Relaxed surfaces of TiOsIr2 (P4/mmm)

Miller indices refer to the conventional cell with roughly a = 3.8 Å, c = 3.9 Å. A slab's termination, or an adsorbate's site, needn't be the most stable one. Unless it was free, the lattice is the bulk crystal's, which may come from another functional.

A (111) slab (14 Ir, 7 Os and 7 Ti atoms), relaxed in r2SCAN:
28
Lattice="5.4431 0 0 2.7027 4.7247 0 0 0 28.0478" pbc="T T F"
Ti 2.719 1.577 7.443
Ir 5.459 1.593 7.411
Ir 4.094 3.948 7.411
Os 6.759 3.92 7.423
Os 1.33 0.771 9.535
Ir 4.031 0.762 9.566
Ir 2.662 3.12 9.566
Ti 5.374 3.117 9.578
Os 4.031 2.338 11.797
Ir 6.757 2.341 11.789
Ir 5.387 4.703 11.789
Ti 8.115 4.707 11.831
Ti 2.665 1.546 14.024
Ir 5.386 1.546 14.024
Ir 4.016 3.908 14.024
Os 6.738 3.908 14.024
Ti 5.36 3.109 16.217
Os 1.299 0.754 16.251
Ir 4.016 0.751 16.258
Ir 2.646 3.113 16.258
Os 4 2.32 18.512
Ir 6.742 2.33 18.481
Ir 5.37 4.696 18.481
Ti 8.101 4.699 18.47
Ti 2.611 1.514 20.605
Ir 5.314 1.498 20.637
Ir 3.939 3.869 20.637
Os 6.717 3.896 20.625

A (212) slab (32 Ir, 16 Os and 16 Ti atoms), relaxed in r2SCAN:
64
Lattice="5.4431 0 0 -0.0377 16.3794 0 0 0 24.9672" pbc="T T F"
Os 1.331 1.256 7.535
Ir 3.917 1.292 7.475
Ir 2.647 7.213 8.129
Ti 2.722 15.462 8.128
Ir 5.394 15.452 8.08
Ti 5.392 7.209 8.151
Os 1.419 5.04 8.692
Ir 4.046 5.001 8.687
Ir 1.303 13.233 8.713
Os 4.049 13.248 8.724
Ir 0.074 2.822 9.1
Ti 2.782 2.703 9.336
Ir 2.701 10.946 9.342
Ti 0.002 10.945 9.363
Os 1.399 8.694 9.805
Ir 4.108 8.69 9.844
Os 4.097 0.464 9.918
Ir 1.397 0.471 9.953
Ir 0.042 6.381 10.534
Ti 2.779 6.379 10.57
Ti 0.011 14.577 10.591
Ir 2.731 14.593 10.585
Ir 1.391 4.098 11.197
Os 4.121 4.092 11.191
Os 1.372 12.287 11.176
Ir 4.11 12.309 11.207
Ti 0.041 1.849 11.834
Ir 0.02 10.033 11.822
Ti 2.746 10.031 11.815
Ir 2.763 1.832 11.859
Ir 1.403 7.753 12.439
Os 4.123 7.761 12.425
Os 1.358 15.929 12.542
Ir 4.078 15.937 12.528
Ti 0.034 5.461 13.134
Ir 2.756 5.479 13.108
Ir 0.018 13.657 13.145
Ti 2.735 13.659 13.152
Os 1.398 3.219 13.776
Ir 4.128 3.213 13.77
Ir 1.371 11.381 13.76
Os 4.109 11.403 13.792
Ir 0.034 0.929 14.433
Ti 2.739 0.932 14.397
Ti 0.027 9.113 14.376
Ir 2.75 9.097 14.382
Os 1.421 6.846 15.049
Ir 4.122 6.839 15.015
Ir 1.373 15 15.123
Os 4.082 14.996 15.162
Ti 2.737 4.608 15.631
Ti 0.036 12.745 15.605
Ir 2.78 12.744 15.625
Ir 0.002 4.488 15.867
Os 1.432 10.442 16.243
Ir 1.473 2.31 16.28
Os 4.1 2.271 16.276
Ir 4.178 10.457 16.255
Ti 0.126 0.101 16.816
Ir 2.872 0.097 16.838
Ti 2.759 8.228 16.839
Ir 0.086 8.238 16.887
Os 4.188 6.054 17.433
Ir 1.602 6.018 17.493

A (110) slab (24 Ir, 12 Os and 12 Ti atoms), relaxed in r2SCAN:
48
Lattice="5.4619 0 0 0 7.6709 0 0 0 31.0857" pbc="T T F"
Ir 1.353 5.753 7.507
Ir 4.109 5.753 7.507
Os 2.731 3.889 8.815
Os 2.731 7.617 8.815
Ti 0 3.871 8.854
Ti 0 7.635 8.854
Ir 1.372 1.918 9.965
Ir 4.09 1.918 9.965
Ir 1.375 5.753 10.113
Ir 4.087 5.753 10.113
Os 0 0.016 11.451
Ti 2.731 0.035 11.476
Os 0 3.82 11.451
Ti 2.731 3.8 11.476
Ir 1.367 1.918 12.794
Ir 4.094 1.918 12.794
Ir 1.359 5.753 12.812
Ir 4.103 5.753 12.812
Os 2.731 3.848 14.179
Ti 0 3.851 14.205
Ti 0 7.656 14.205
Os 2.731 7.659 14.179
Ir 1.365 1.918 15.516
Ir 4.096 1.918 15.516
Ir 1.366 5.753 15.57
Ir 4.096 5.753 15.57
Os 0 0.012 16.907
Ti 2.731 0.015 16.881
Os 0 3.823 16.907
Ti 2.731 3.82 16.881
Ir 1.372 1.918 18.274
Ir 4.089 1.918 18.274
Ir 1.363 5.753 18.292
Ir 4.098 5.753 18.292
Ti 0 3.87 19.61
Os 2.731 3.851 19.635
Ti 0 7.636 19.61
Os 2.731 7.655 19.635
Ir 1.356 1.918 20.973
Ir 4.106 1.918 20.973
Ir 1.359 5.753 21.121
Ir 4.103 5.753 21.121
Ti 2.731 0.036 22.232
Ti 2.731 3.8 22.232
Os 0 0.054 22.27
Os 0 3.782 22.27
Ir 1.378 1.918 23.579
Ir 4.084 1.918 23.579

A (221) slab (32 Ir, 16 Os and 16 Ti atoms), relaxed in r2SCAN:
64
Lattice="5.4619 0 0 0 16.2851 0 0 0 24.9911" pbc="T T F"
Os 2.731 16.138 7.539
Ti 0 16.253 7.524
Ir 1.342 5.814 8.125
Ir 4.12 5.814 8.125
Ir 1.354 14.027 8.061
Ir 4.108 14.027 8.061
Os 2.731 3.629 8.736
Os 0 11.774 8.711
Ti 2.731 11.752 8.735
Ti 0 3.584 8.79
Ir 1.372 1.385 9.209
Ir 4.09 1.385 9.209
Ir 1.346 9.558 9.322
Ir 4.116 9.558 9.322
Os 2.731 7.3 9.769
Os 0 15.355 9.919
Ti 2.731 15.359 9.918
Ti 0 7.215 9.975
Ir 1.371 4.962 10.592
Ir 4.091 4.962 10.592
Ir 1.362 13.069 10.588
Ir 4.099 13.069 10.588
Os 0 2.69 11.212
Ti 2.731 2.706 11.212
Ti 0 10.811 11.214
Os 2.731 10.824 11.184
Ir 1.364 0.43 11.834
Ir 4.098 0.43 11.834
Ir 1.367 8.554 11.845
Ir 4.095 8.554 11.845
Os 0 6.324 12.497
Ti 2.731 6.316 12.47
Ti 0 14.448 12.521
Os 2.731 14.44 12.494
Ir 1.364 12.21 13.146
Ir 4.098 12.21 13.146
Ir 1.367 4.049 13.157
Ir 4.095 4.049 13.157
Ti 0 1.773 13.779
Os 2.731 1.789 13.779
Os 0 9.939 13.807
Ti 2.731 9.953 13.777
Ir 1.369 7.695 14.403
Ir 4.093 7.695 14.403
Ir 1.36 15.801 14.399
Ir 4.102 15.801 14.399
Ti 2.731 13.549 15.016
Ti 0 5.405 15.073
Os 2.731 5.409 15.072
Os 0 13.464 15.222
Ir 1.385 11.206 15.669
Ir 4.077 11.206 15.669
Ir 1.359 3.093 15.782
Ir 4.103 3.093 15.782
Ti 2.731 0.895 16.201
Os 0 0.849 16.255
Ti 0 9.012 16.256
Os 2.731 8.99 16.28
Ir 1.377 6.737 16.93
Ir 4.085 6.737 16.93
Ir 1.389 14.95 16.866
Ir 4.073 14.95 16.866
Ti 2.731 4.51 17.467
Os 0 4.626 17.452
